Relaxed point defects in MnRuGe (P-62m)

Each is one defect in a periodic cell, named by the atoms that it adds and removes. Nearby atoms may have rearranged, and its site needn't be the most stable one. Unless it was free, the lattice is the bulk crystal's, which may come from another functional.

One Mn vacancy (Ge18Mn17Ru18, net moment 70.2 μB), relaxed in r2SCAN:
53
Lattice="3.4099 -5.9062 6.4275 -6.8199 0 6.4275 -3.4099 -5.9062 -6.4275" pbc="T T T"
Ge -3.41 -5.906 -3.226
Ru -2.493 -7.503 -1.608
Ru -5.247 -5.906 -1.649
Ru -2.493 -4.309 -1.608
Mn -1.332 -9.508 -0.003
Mn -4.742 -8.221 -0.003
Ge -10.096 -5.906 -0.006
Ge -3.439 -5.906 -0.001
Mn -0.753 -5.906 0.004
Mn -4.742 -3.591 -0.003
Mn -1.332 -2.304 -0.003
Ge -6.854 -7.802 1.496
Ge -6.854 -4.01 1.496
Ge -3.413 -9.848 1.586
Ge -0.016 -7.863 1.608
Ru -2.495 -7.503 1.604
Ru -2.495 -4.31 1.604
Ge -0.016 -3.949 1.608
Ge -3.413 -1.964 1.586
Ru -5.244 -5.906 1.653
Mn -1.365 -9.5 3.227
Mn -4.749 -8.233 3.211
Mn -7.563 -5.906 3.178
Ge -3.399 -5.906 3.227
Mn -0.735 -5.906 3.228
Mn -4.749 -3.579 3.211
Mn -1.365 -2.312 3.227
Ru -5.926 -10.177 4.79
Ge -6.834 -7.856 4.832
Ge 0.006 -7.876 4.826
Ru -2.499 -7.528 4.83
Ru -5.261 -5.906 4.821
Ru 1.587 -5.906 4.847
Ru -2.499 -4.284 4.83
Ge -6.834 -3.957 4.832
Ge 0.006 -3.936 4.826
Ru -5.926 -1.636 4.79
Ge -3.452 -9.915 4.926
Ge -3.452 -1.897 4.926
Mn -4.775 -8.212 6.427
Ge -3.407 -5.906 6.428
Mn -0.728 -5.906 6.422
Mn -4.775 -3.601 6.427
Ru -2.499 -7.529 8.027
Ru -5.258 -5.906 8.036
Ru 1.582 -5.906 7.991
Ru -2.499 -4.284 8.027
Ru -5.924 -10.178 8.054
Ru -5.924 -1.634 8.054
Mn -4.728 -8.237 9.624
Ge -3.401 -5.906 9.635
Mn -4.728 -3.575 9.624
Mn -0.736 -5.906 9.656
